Relaxed surfaces of Ti2FeRu2Rh3B2 (Pbam)

Miller indices refer to the conventional cell with roughly a = 9.1 Å, b = 9.2 Å, c = 3.0 Å. A slab's termination, or an adsorbate's site, needn't be the most stable one. Unless it was free, the lattice is the bulk crystal's, which may come from another functional.

A (310) slab (12 B, 6 Fe, 18 Rh, 12 Ru and 12 Ti atoms, net moment 23.3 μB), relaxed in RPBE with the first 20 atoms held:
60
Lattice="3.0277 0 0 0 29.3839 0 0 0 22.976" pbc="T T F"
B 0 15.327 10.247
B 0 8.057 10.266
Ru 1.514 9.589 10.255
Fe 0 11.692 10.257
Ru 1.514 13.795 10.258
Fe 0 26.384 10.257
Ti 0 5.183 10.681
Ti 0 0.347 10.868
B 0 20.474 11.011
Rh 1.514 2.866 11.078
Rh 1.514 16.295 11.492
Ru 1.514 24.689 11.501
Rh 1.514 7.269 11.705
Rh 1.514 21.961 11.705
Ru 1.514 19.233 11.909
Rh 1.514 27.627 11.918
Rh 1.514 11.673 12.332
B 0 23.448 12.399
Ti 0 14.191 12.542
Ti 0 9.355 12.729
Fe 0 20.542 7.213
Fe 0 5.875 7.321
Ru 1.514 22.618 7.547
B 0 24.077 7.578
B 0 17.077 7.664
Ru 1.514 18.46 7.651
Ti 0 13.71 8.079
Ti 0 9.375 8.152
Rh 1.514 11.596 8.165
B 0 29.369 8.491
Rh 1.514 15.908 8.602
Rh 1.514 25.132 8.569
Rh 1.514 1.471 8.747
Ru 1.514 4.36 8.758
Rh 1.514 7.199 8.906
Ru 1.514 28.14 9.128
B 0 2.969 9.44
Rh 1.514 20.527 9.429
Ti 0 23.012 9.687
Ti 0 18.133 9.934
Ru 1.514 0.715 13.124
Ru 1.514 4.938 13.09
Fe 0 2.837 13.211
B 0 6.583 13.229
B 0 28.452 13.295
Fe 0 17.639 13.355
Ti 0 25.789 13.426
Ti 0 20.896 13.664
Rh 1.514 23.47 13.947
B 0 11.477 14.042
Ru 1.514 15.709 14.221
Rh 1.514 7.384 14.471
Ru 1.514 10.092 14.582
Rh 1.514 13.013 14.677
Rh 1.514 19.269 14.721
Rh 1.514 27.832 14.682
B 0 14.504 14.933
Ti 0 5.134 15.179
Ti 0 0.695 15.266
Rh 1.514 2.892 15.27

A (310) slab (12 B, 6 Fe, 18 Rh, 12 Ru and 12 Ti atoms, net moment 23.2 μB), relaxed in RPBE with the first 36 atoms held:
60
Lattice="3.0277 0 0 0 29.3839 0 0 0 22.976" pbc="T T F"
Fe 0 20.542 5.963
Fe 0 5.875 6.071
Ru 1.514 22.618 6.297
B 0 24.077 6.328
B 0 17.077 6.414
Ru 1.514 18.46 6.401
Ti 0 13.71 6.829
Ti 0 9.375 6.902
Rh 1.514 11.596 6.915
B 0 29.369 7.241
Rh 1.514 25.132 7.319
Rh 1.514 15.908 7.352
Rh 1.514 1.471 7.497
Ru 1.514 4.36 7.508
Rh 1.514 7.199 7.656
Ru 1.514 28.14 7.878
B 0 2.969 8.19
Rh 1.514 20.527 8.179
Ti 0 23.012 8.437
Ti 0 18.133 8.684
B 0 8.057 9.016
Ru 1.514 9.589 9.005
Fe 0 11.692 9.007
Ru 1.514 13.795 9.008
B 0 15.327 8.997
Fe 0 26.384 9.007
Ti 0 5.183 9.431
Ti 0 0.347 9.618
Rh 1.514 2.866 9.828
B 0 20.474 9.761
Rh 1.514 16.295 10.242
Ru 1.514 24.689 10.251
Rh 1.514 7.269 10.455
Rh 1.514 21.961 10.455
Ru 1.514 19.233 10.659
Rh 1.514 27.627 10.668
Rh 1.514 11.645 11.105
Ti 0 14.047 11.326
B 0 23.447 11.265
Ti 0 9.311 11.497
Ru 1.514 4.929 11.83
Ru 1.514 0.714 11.875
Fe 0 2.831 11.959
B 0 6.566 11.976
B 0 28.453 12.045
Fe 0 17.61 12.099
Ti 0 25.804 12.162
Ti 0 20.876 12.411
Rh 1.514 23.459 12.737
B 0 11.444 12.812
Ru 1.514 15.654 12.943
Rh 1.514 7.359 13.225
Ru 1.514 10.058 13.348
Rh 1.514 27.833 13.433
Rh 1.514 12.97 13.465
Rh 1.514 19.251 13.465
B 0 14.476 13.691
Ti 0 5.123 13.933
Ti 0 0.693 14.02
Rh 1.514 2.889 14.02

A (310) slab (12 B, 6 Fe, 18 Rh, 12 Ru and 12 Ti atoms, net moment 23.1 μB), relaxed in RPBE with the first 33 atoms held:
60
Lattice="3.0277 0 0 0 29.3839 0 0 0 22.976" pbc="T T F"
Ti 0 0.695 6.46
Rh 1.514 2.892 6.456
Ti 0 5.134 6.547
B 0 14.504 6.793
Rh 1.514 13.013 7.049
Rh 1.514 19.269 7.005
Rh 1.514 27.832 7.044
Ru 1.514 10.092 7.144
Rh 1.514 7.384 7.255
Ru 1.514 15.709 7.505
B 0 11.477 7.684
Rh 1.514 23.47 7.779
Ti 0 20.896 8.062
Ti 0 25.789 8.3
Fe 0 17.639 8.371
B 0 28.452 8.431
Fe 0 2.837 8.515
B 0 6.583 8.497
Ru 1.514 0.715 8.602
Ru 1.514 4.938 8.636
Ti 0 9.355 8.997
Ti 0 14.191 9.184
B 0 23.448 9.327
Rh 1.514 11.673 9.394
Ru 1.514 19.233 9.817
Rh 1.514 27.627 9.808
Rh 1.514 7.269 10.021
Rh 1.514 21.961 10.021
Rh 1.514 16.295 10.234
Ru 1.514 24.689 10.225
Rh 1.514 2.866 10.648
B 0 20.474 10.715
Ti 0 0.347 10.858
Ti 0 5.193 11.053
B 0 8.022 11.439
Ru 1.514 9.598 11.406
Ru 1.514 13.776 11.409
Fe 0 11.673 11.498
B 0 15.367 11.49
Fe 0 26.361 11.514
Ti 0 18.132 11.789
Ti 0 23.006 12.044
B 0 2.973 12.283
Rh 1.514 20.52 12.298
Ru 1.514 28.143 12.598
Rh 1.514 7.211 12.808
Rh 1.514 1.474 12.98
Ru 1.514 4.365 12.971
Rh 1.514 15.88 13.112
Rh 1.514 25.106 13.18
B 0 29.372 13.236
Ti 0 9.373 13.533
Rh 1.514 11.576 13.568
Ti 0 13.693 13.605
B 0 17.057 14.057
Ru 1.514 18.435 14.067
Ru 1.514 22.59 14.191
B 0 24.045 14.17
Fe 0 5.887 14.4
Fe 0 20.516 14.516

A (310) slab with H2O added as an adsorbate (24 B, 12 Fe, 2 H, 1 O, 36 Rh, 24 Ru and 24 Ti atoms, net moment 46.2 μB), relaxed in RPBE with the first 72 atoms held:
123
Lattice="6.0555 0 0 0 29.3839 0 0 0 22.976" pbc="T T F"
Fe 0 20.542 5.963
Fe 3.028 20.542 5.963
Fe 0 5.875 6.071
Fe 3.028 5.875 6.071
Ru 1.514 22.618 6.297
Ru 4.542 22.618 6.297
B 0 24.077 6.328
B 3.028 24.077 6.328
B 0 17.077 6.414
B 3.028 17.077 6.414
Ru 1.514 18.46 6.401
Ru 4.542 18.46 6.401
Ti 0 13.71 6.829
Ti 3.028 13.71 6.829
Ti 0 9.375 6.902
Ti 3.028 9.375 6.902
Rh 1.514 11.596 6.915
Rh 4.542 11.596 6.915
B 0 29.369 7.241
B 3.028 29.369 7.241
Rh 1.514 25.132 7.319
Rh 4.542 25.132 7.319
Rh 1.514 15.908 7.352
Rh 4.542 15.908 7.352
Rh 1.514 1.471 7.497
Rh 4.542 1.471 7.497
Ru 1.514 4.36 7.508
Ru 4.542 4.36 7.508
Rh 1.514 7.199 7.656
Rh 4.542 7.199 7.656
Ru 1.514 28.14 7.878
Ru 4.542 28.14 7.878
B 0 2.969 8.19
B 3.028 2.969 8.19
Rh 1.514 20.527 8.179
Rh 4.542 20.527 8.179
Ti 0 23.012 8.437
Ti 3.028 23.012 8.437
Ti 0 18.133 8.684
Ti 3.028 18.133 8.684
B 0 8.057 9.016
B 3.028 8.057 9.016
Ru 1.514 9.589 9.005
Ru 4.542 9.589 9.005
Fe 0 11.692 9.007
Fe 3.028 11.692 9.007
Ru 1.514 13.795 9.008
Ru 4.542 13.795 9.008
B 0 15.327 8.997
B 3.028 15.327 8.997
Fe 0 26.384 9.007
Fe 3.028 26.384 9.007
Ti 0 5.183 9.431
Ti 3.028 5.183 9.431
Ti 0 0.347 9.618
Ti 3.028 0.347 9.618
Rh 1.514 2.866 9.828
Rh 4.542 2.866 9.828
B 0 20.474 9.761
B 3.028 20.474 9.761
Rh 1.514 16.295 10.242
Rh 4.542 16.295 10.242
Ru 1.514 24.689 10.251
Ru 4.542 24.689 10.251
Rh 1.514 7.269 10.455
Rh 4.542 7.269 10.455
Rh 1.514 21.961 10.455
Rh 4.542 21.961 10.455
Ru 1.514 19.233 10.659
Ru 4.542 19.233 10.659
Rh 1.514 27.627 10.668
Rh 4.542 27.627 10.668
Rh 1.512 11.645 11.105
Rh 4.544 11.645 11.105
Ti 0 14.047 11.326
Ti 3.028 14.044 11.326
B 0 23.45 11.267
B 3.028 23.45 11.267
Ti 0 9.303 11.505
Ti 3.028 9.315 11.491
Ru 1.501 4.93 11.829
Ru 4.554 4.93 11.829
Ru 1.512 0.715 11.873
Ru 4.543 0.715 11.873
Fe 0 2.839 11.954
Fe 3.028 2.834 11.956
B 0 6.543 12.018
B 3.028 6.562 11.957
B 0 28.454 12.045
B 3.028 28.455 12.043
Fe 0 17.611 12.099
Fe 3.028 17.611 12.099
Ti 0 25.805 12.164
Ti 3.028 25.805 12.163
Ti 0 20.878 12.411
Ti 3.028 20.878 12.411
Rh 1.514 23.459 12.737
Rh 4.542 23.459 12.737
B 0 11.439 12.815
B 3.028 11.446 12.81
Ru 1.514 15.655 12.942
Ru 4.541 15.655 12.942
Rh 1.533 7.375 13.214
Rh 4.523 7.375 13.214
Ru 1.518 10.062 13.35
Ru 4.538 10.062 13.35
Rh 1.514 27.836 13.433
Rh 4.541 27.836 13.433
Rh 1.513 12.972 13.465
Rh 4.543 12.972 13.465
Rh 1.514 19.253 13.466
Rh 4.542 19.253 13.466
B 0 14.477 13.689
B 3.028 14.475 13.69
Ti 3.028 5.103 13.88
Ti 0 0.695 14.019
Ti 3.028 0.698 14.011
Rh 1.505 2.9 14.01
Rh 4.551 2.9 14.01
Ti 0 5.165 14.088
H 0.771 6.788 15.922
H 5.285 6.788 15.922
O 0 6.186 16.055

A (310) slab with H2O added as an adsorbate (24 B, 12 Fe, 2 H, 1 O, 36 Rh, 24 Ru and 24 Ti atoms, net moment 46.2 μB), relaxed in RPBE with the first 66 atoms held:
123
Lattice="6.0555 0 0 0 29.3839 0 0 0 22.976" pbc="T T F"
Ti 0 0.695 6.46
Ti 3.028 0.695 6.46
Rh 1.514 2.892 6.456
Rh 4.542 2.892 6.456
Ti 0 5.134 6.547
Ti 3.028 5.134 6.547
B 0 14.504 6.793
B 3.028 14.504 6.793
Rh 1.514 13.013 7.049
Rh 4.542 13.013 7.049
Rh 1.514 19.269 7.005
Rh 4.542 19.269 7.005
Rh 1.514 27.832 7.044
Rh 4.542 27.832 7.044
Ru 1.514 10.092 7.144
Ru 4.542 10.092 7.144
Rh 1.514 7.384 7.255
Rh 4.542 7.384 7.255
Ru 1.514 15.709 7.505
Ru 4.542 15.709 7.505
B 0 11.477 7.684
B 3.028 11.477 7.684
Rh 1.514 23.47 7.779
Rh 4.542 23.47 7.779
Ti 0 20.896 8.062
Ti 3.028 20.896 8.062
Ti 0 25.789 8.3
Ti 3.028 25.789 8.3
Fe 0 17.639 8.371
Fe 3.028 17.639 8.371
B 0 28.452 8.431
B 3.028 28.452 8.431
Fe 0 2.837 8.515
Fe 3.028 2.837 8.515
B 0 6.583 8.497
B 3.028 6.583 8.497
Ru 1.514 0.715 8.602
Ru 4.542 0.715 8.602
Ru 1.514 4.938 8.636
Ru 4.542 4.938 8.636
Ti 0 9.355 8.997
Ti 3.028 9.355 8.997
Ti 0 14.191 9.184
Ti 3.028 14.191 9.184
B 0 23.448 9.327
B 3.028 23.448 9.327
Rh 1.514 11.673 9.394
Rh 4.542 11.673 9.394
Ru 1.514 19.233 9.817
Ru 4.542 19.233 9.817
Rh 1.514 27.627 9.808
Rh 4.542 27.627 9.808
Rh 1.514 7.269 10.021
Rh 4.542 7.269 10.021
Rh 1.514 21.961 10.021
Rh 4.542 21.961 10.021
Rh 1.514 16.295 10.234
Rh 4.542 16.295 10.234
Ru 1.514 24.689 10.225
Ru 4.542 24.689 10.225
Rh 1.514 2.866 10.648
Rh 4.542 2.866 10.648
B 0 20.474 10.715
B 3.028 20.474 10.715
Ti 0 0.347 10.858
Ti 3.028 0.347 10.858
Ti 0 5.193 11.053
Ti 3.028 5.195 11.055
B 0 8.024 11.443
B 3.027 8.026 11.44
Ru 1.511 9.599 11.403
Ru 4.543 9.598 11.404
Ru 1.505 13.775 11.409
Ru 4.551 13.774 11.414
Fe 0 11.682 11.496
Fe 3.027 11.673 11.485
B 3.029 15.362 11.486
B 6.054 15.352 11.497
Fe 0 26.361 11.514
Fe 3.028 26.361 11.514
Ti 0 18.131 11.782
Ti 3.027 18.13 11.786
Ti 0 23.007 12.046
Ti 3.028 23.007 12.046
B 0 2.972 12.284
B 3.028 2.972 12.284
Rh 1.514 20.521 12.297
Rh 4.542 20.521 12.298
Ru 1.514 28.145 12.596
Ru 4.542 28.145 12.596
Rh 1.513 7.215 12.811
Rh 4.542 7.214 12.81
Rh 1.514 1.474 12.98
Rh 4.542 1.474 12.98
Ru 1.514 4.366 12.97
Ru 4.542 4.366 12.97
Rh 1.507 15.893 13.101
Rh 4.548 15.886 13.116
Rh 1.514 25.107 13.181
Rh 4.541 25.107 13.181
B 0 29.373 13.236
B 3.028 29.373 13.236
Ti 3.029 9.375 13.532
Ti 6.054 9.389 13.537
Ti 3.024 13.706 13.542
Rh 1.514 11.58 13.555
Rh 4.54 11.582 13.558
Ti 0.003 13.68 13.781
B 0.001 17.073 14.052
B 3.027 17.059 14.05
Ru 1.518 18.444 14.068
Ru 4.538 18.443 14.069
Ru 1.514 22.592 14.191
Ru 4.542 22.592 14.191
B 0 24.048 14.171
B 3.028 24.047 14.171
Fe 0 5.888 14.399
Fe 3.027 5.888 14.4
Fe 0 20.519 14.519
Fe 3.028 20.521 14.518
O 5.967 13.995 15.977
H 5.497 14.843 16.112
H 5.375 13.291 16.309

A (310) slab with H2O added as an adsorbate (24 B, 12 Fe, 2 H, 1 O, 36 Rh, 24 Ru and 24 Ti atoms, net moment 46.1 μB), relaxed in RPBE with the first 72 atoms held:
123
Lattice="6.0555 0 0 0 29.3839 0 0 0 22.976" pbc="T T F"
Fe 0 20.542 5.963
Fe 3.028 20.542 5.963
Fe 0 5.875 6.071
Fe 3.028 5.875 6.071
Ru 1.514 22.618 6.297
Ru 4.542 22.618 6.297
B 0 24.077 6.328
B 3.028 24.077 6.328
B 0 17.077 6.414
B 3.028 17.077 6.414
Ru 1.514 18.46 6.401
Ru 4.542 18.46 6.401
Ti 0 13.71 6.829
Ti 3.028 13.71 6.829
Ti 0 9.375 6.902
Ti 3.028 9.375 6.902
Rh 1.514 11.596 6.915
Rh 4.542 11.596 6.915
B 0 29.369 7.241
B 3.028 29.369 7.241
Rh 1.514 25.132 7.319
Rh 4.542 25.132 7.319
Rh 1.514 15.908 7.352
Rh 4.542 15.908 7.352
Rh 1.514 1.471 7.497
Rh 4.542 1.471 7.497
Ru 1.514 4.36 7.508
Ru 4.542 4.36 7.508
Rh 1.514 7.199 7.656
Rh 4.542 7.199 7.656
Ru 1.514 28.14 7.878
Ru 4.542 28.14 7.878
B 0 2.969 8.19
B 3.028 2.969 8.19
Rh 1.514 20.527 8.179
Rh 4.542 20.527 8.179
Ti 0 23.012 8.437
Ti 3.028 23.012 8.437
Ti 0 18.133 8.684
Ti 3.028 18.133 8.684
B 0 8.057 9.016
B 3.028 8.057 9.016
Ru 1.514 9.589 9.005
Ru 4.542 9.589 9.005
Fe 0 11.692 9.007
Fe 3.028 11.692 9.007
Ru 1.514 13.795 9.008
Ru 4.542 13.795 9.008
B 0 15.327 8.997
B 3.028 15.327 8.997
Fe 0 26.384 9.007
Fe 3.028 26.384 9.007
Ti 0 5.183 9.431
Ti 3.028 5.183 9.431
Ti 0 0.347 9.618
Ti 3.028 0.347 9.618
Rh 1.514 2.866 9.828
Rh 4.542 2.866 9.828
B 0 20.474 9.761
B 3.028 20.474 9.761
Rh 1.514 16.295 10.242
Rh 4.542 16.295 10.242
Ru 1.514 24.689 10.251
Ru 4.542 24.689 10.251
Rh 1.514 7.269 10.455
Rh 4.542 7.269 10.455
Rh 1.514 21.961 10.455
Rh 4.542 21.961 10.455
Ru 1.514 19.233 10.659
Ru 4.542 19.233 10.659
Rh 1.514 27.627 10.668
Rh 4.542 27.627 10.668
Rh 4.542 11.649 11.102
Rh 1.514 11.655 11.103
Ti 0 14.051 11.326
Ti 3.028 14.051 11.327
B 0 23.45 11.267
B 3.028 23.45 11.267
Ti 3.029 9.315 11.496
Ti 6.054 9.316 11.495
Ru 4.541 4.932 11.837
Ru 1.514 0.713 11.86
Ru 4.542 0.714 11.874
Ru 1.515 4.937 11.862
Fe 3.036 2.838 11.954
Fe 6.048 2.838 11.954
B 3.032 6.562 11.996
B 6.051 6.561 11.995
B 0.001 28.456 12.041
B 3.026 28.456 12.042
Fe 3.029 17.614 12.099
Fe 6.055 17.614 12.099
Ti 0 25.805 12.163
Ti 3.028 25.805 12.163
Ti 0 20.879 12.412
Ti 3.028 20.879 12.413
Rh 1.514 23.459 12.737
Rh 4.542 23.459 12.737
B 3.031 11.453 12.811
B 6.053 11.453 12.811
Ru 1.514 15.666 12.944
Ru 4.542 15.659 12.944
Rh 1.513 7.442 13.169
Rh 4.542 7.355 13.242
Ru 4.542 10.062 13.345
Ru 1.514 10.087 13.351
Rh 1.514 27.84 13.434
Rh 4.542 27.828 13.43
Rh 1.514 12.986 13.464
Rh 4.542 12.974 13.463
Rh 1.514 19.254 13.467
Rh 4.542 19.255 13.467
B 0.001 14.483 13.69
B 3.027 14.484 13.691
Ti 3.031 0.682 14.023
Ti 6.052 0.682 14.023
Rh 1.514 2.779 13.997
Rh 4.541 2.924 14.026
Ti 3.028 5.127 13.979
Ti 6.054 5.124 13.976
O 1.512 5.678 15.83
H 1.506 6.649 15.984
H 1.51 5.209 16.689

A (310) slab with NH3 added as an adsorbate (24 B, 12 Fe, 3 H, 1 N, 36 Rh, 24 Ru and 24 Ti atoms, net moment 46.2 μB), relaxed in RPBE with the first 72 atoms held:
124
Lattice="6.0555 0 0 0 29.3839 0 0 0 22.976" pbc="T T F"
Fe 0 20.542 5.963
Fe 3.028 20.542 5.963
Fe 0 5.875 6.071
Fe 3.028 5.875 6.071
Ru 1.514 22.618 6.297
Ru 4.542 22.618 6.297
B 0 24.077 6.328
B 3.028 24.077 6.328
B 0 17.077 6.414
B 3.028 17.077 6.414
Ru 1.514 18.46 6.401
Ru 4.542 18.46 6.401
Ti 0 13.71 6.829
Ti 3.028 13.71 6.829
Ti 0 9.375 6.902
Ti 3.028 9.375 6.902
Rh 1.514 11.596 6.915
Rh 4.542 11.596 6.915
B 0 29.369 7.241
B 3.028 29.369 7.241
Rh 1.514 25.132 7.319
Rh 4.542 25.132 7.319
Rh 1.514 15.908 7.352
Rh 4.542 15.908 7.352
Rh 1.514 1.471 7.497
Rh 4.542 1.471 7.497
Ru 1.514 4.36 7.508
Ru 4.542 4.36 7.508
Rh 1.514 7.199 7.656
Rh 4.542 7.199 7.656
Ru 1.514 28.14 7.878
Ru 4.542 28.14 7.878
B 0 2.969 8.19
B 3.028 2.969 8.19
Rh 1.514 20.527 8.179
Rh 4.542 20.527 8.179
Ti 0 23.012 8.437
Ti 3.028 23.012 8.437
Ti 0 18.133 8.684
Ti 3.028 18.133 8.684
B 0 8.057 9.016
B 3.028 8.057 9.016
Ru 1.514 9.589 9.005
Ru 4.542 9.589 9.005
Fe 0 11.692 9.007
Fe 3.028 11.692 9.007
Ru 1.514 13.795 9.008
Ru 4.542 13.795 9.008
B 0 15.327 8.997
B 3.028 15.327 8.997
Fe 0 26.384 9.007
Fe 3.028 26.384 9.007
Ti 0 5.183 9.431
Ti 3.028 5.183 9.431
Ti 0 0.347 9.618
Ti 3.028 0.347 9.618
Rh 1.514 2.866 9.828
Rh 4.542 2.866 9.828
B 0 20.474 9.761
B 3.028 20.474 9.761
Rh 1.514 16.295 10.242
Rh 4.542 16.295 10.242
Ru 1.514 24.689 10.251
Ru 4.542 24.689 10.251
Rh 1.514 7.269 10.455
Rh 4.542 7.269 10.455
Rh 1.514 21.961 10.455
Rh 4.542 21.961 10.455
Ru 1.514 19.233 10.659
Ru 4.542 19.233 10.659
Rh 1.514 27.627 10.668
Rh 4.542 27.627 10.668
Rh 1.512 11.646 11.104
Rh 4.544 11.646 11.104
Ti 0 14.048 11.326
Ti 3.028 14.045 11.326
B 0 23.45 11.267
B 3.028 23.45 11.267
Ti 0 9.303 11.503
Ti 3.028 9.313 11.49
Ru 1.504 4.926 11.819
Ru 4.551 4.926 11.819
Ru 1.512 0.715 11.873
Ru 4.544 0.715 11.873
Fe 0 2.838 11.953
Fe 3.028 2.83 11.951
B 0 6.53 12.014
B 3.028 6.564 11.963
B 0 28.453 12.045
B 3.028 28.456 12.043
Fe 0 17.61 12.1
Fe 3.028 17.609 12.099
Ti 0 25.805 12.165
Ti 3.028 25.805 12.164
Ti 0 20.878 12.412
Ti 3.028 20.878 12.412
Rh 1.514 23.459 12.736
Rh 4.542 23.459 12.736
B 0 11.439 12.816
B 3.028 11.444 12.808
Ru 1.515 15.654 12.942
Ru 4.541 15.654 12.942
Rh 1.524 7.368 13.216
Rh 4.532 7.368 13.216
Ru 1.517 10.058 13.347
Ru 4.538 10.058 13.347
Rh 1.514 27.836 13.434
Rh 4.541 27.836 13.434
Rh 1.513 12.97 13.466
Rh 4.543 12.97 13.466
Rh 1.514 19.253 13.466
Rh 4.541 19.253 13.466
B 0 14.475 13.69
B 3.028 14.473 13.69
Ti 3.028 5.093 13.863
Ti 0 0.696 14.021
Ti 3.028 0.702 14.015
Rh 1.506 2.896 14.009
Rh 4.55 2.896 14.009
Ti 0 5.16 14.102
N 0 5.723 16.291
H 0.823 6.293 16.507
H 5.233 6.293 16.507
H 0 4.903 16.905

A (310) slab with NH3 added as an adsorbate (24 B, 12 Fe, 3 H, 1 N, 36 Rh, 24 Ru and 24 Ti atoms, net moment 46.2 μB), relaxed in RPBE with the first 66 atoms held:
124
Lattice="6.0555 0 0 0 29.3839 0 0 0 22.976" pbc="T T F"
Ti 0 0.695 6.46
Ti 3.028 0.695 6.46
Rh 1.514 2.892 6.456
Rh 4.542 2.892 6.456
Ti 0 5.134 6.547
Ti 3.028 5.134 6.547
B 0 14.504 6.793
B 3.028 14.504 6.793
Rh 1.514 13.013 7.049
Rh 4.542 13.013 7.049
Rh 1.514 19.269 7.005
Rh 4.542 19.269 7.005
Rh 1.514 27.832 7.044
Rh 4.542 27.832 7.044
Ru 1.514 10.092 7.144
Ru 4.542 10.092 7.144
Rh 1.514 7.384 7.255
Rh 4.542 7.384 7.255
Ru 1.514 15.709 7.505
Ru 4.542 15.709 7.505
B 0 11.477 7.684
B 3.028 11.477 7.684
Rh 1.514 23.47 7.779
Rh 4.542 23.47 7.779
Ti 0 20.896 8.062
Ti 3.028 20.896 8.062
Ti 0 25.789 8.3
Ti 3.028 25.789 8.3
Fe 0 17.639 8.371
Fe 3.028 17.639 8.371
B 0 28.452 8.431
B 3.028 28.452 8.431
Fe 0 2.837 8.515
Fe 3.028 2.837 8.515
B 0 6.583 8.497
B 3.028 6.583 8.497
Ru 1.514 0.715 8.602
Ru 4.542 0.715 8.602
Ru 1.514 4.938 8.636
Ru 4.542 4.938 8.636
Ti 0 9.355 8.997
Ti 3.028 9.355 8.997
Ti 0 14.191 9.184
Ti 3.028 14.191 9.184
B 0 23.448 9.327
B 3.028 23.448 9.327
Rh 1.514 11.673 9.394
Rh 4.542 11.673 9.394
Ru 1.514 19.233 9.817
Ru 4.542 19.233 9.817
Rh 1.514 27.627 9.808
Rh 4.542 27.627 9.808
Rh 1.514 7.269 10.021
Rh 4.542 7.269 10.021
Rh 1.514 21.961 10.021
Rh 4.542 21.961 10.021
Rh 1.514 16.295 10.234
Rh 4.542 16.295 10.234
Ru 1.514 24.689 10.225
Ru 4.542 24.689 10.225
Rh 1.514 2.866 10.648
Rh 4.542 2.866 10.648
B 0 20.474 10.715
B 3.028 20.474 10.715
Ti 0 0.347 10.858
Ti 3.028 0.347 10.858
Ti 0 5.195 11.056
Ti 3.028 5.193 11.053
B 0 8.028 11.439
B 3.028 8.024 11.444
Ru 1.517 9.6 11.403
Ru 4.539 9.599 11.403
Ru 1.524 13.775 11.406
Ru 4.53 13.775 11.406
Fe 0 11.673 11.483
Fe 3.028 11.685 11.499
B 0 15.362 11.485
B 3.027 15.35 11.498
Fe 0 26.361 11.514
Fe 3.028 26.361 11.514
Ti 0 18.129 11.786
Ti 3.028 18.129 11.782
Ti 0 23.007 12.046
Ti 3.028 23.006 12.046
B 0 2.972 12.284
B 3.028 2.972 12.284
Rh 1.514 20.52 12.298
Rh 4.541 20.52 12.298
Ru 1.514 28.145 12.596
Ru 4.542 28.145 12.596
Rh 1.515 7.216 12.811
Rh 4.541 7.216 12.811
Rh 1.514 1.474 12.98
Rh 4.542 1.474 12.98
Ru 1.514 4.366 12.97
Ru 4.541 4.366 12.97
Rh 1.522 15.885 13.11
Rh 4.534 15.886 13.108
Rh 1.514 25.105 13.181
Rh 4.542 25.106 13.181
B 0 29.373 13.236
B 3.028 29.373 13.236
Ti 0 9.375 13.531
Ti 3.028 9.396 13.536
Ti 6.052 13.706 13.524
Rh 1.512 11.587 13.558
Rh 4.545 11.584 13.556
Ti 3.023 13.68 13.832
B 0 17.056 14.049
B 3.027 17.071 14.052
Ru 1.51 18.441 14.068
Ru 4.545 18.441 14.068
Ru 1.514 22.591 14.192
Ru 4.541 22.591 14.192
B 0 24.046 14.171
B 3.028 24.046 14.171
Fe 0 5.888 14.399
Fe 3.028 5.889 14.399
Fe 0 20.519 14.517
Fe 3.028 20.517 14.519
N 3.053 13.949 16.07
H 3.599 14.776 16.326
H 3.479 13.124 16.501
H 2.115 14.059 16.463
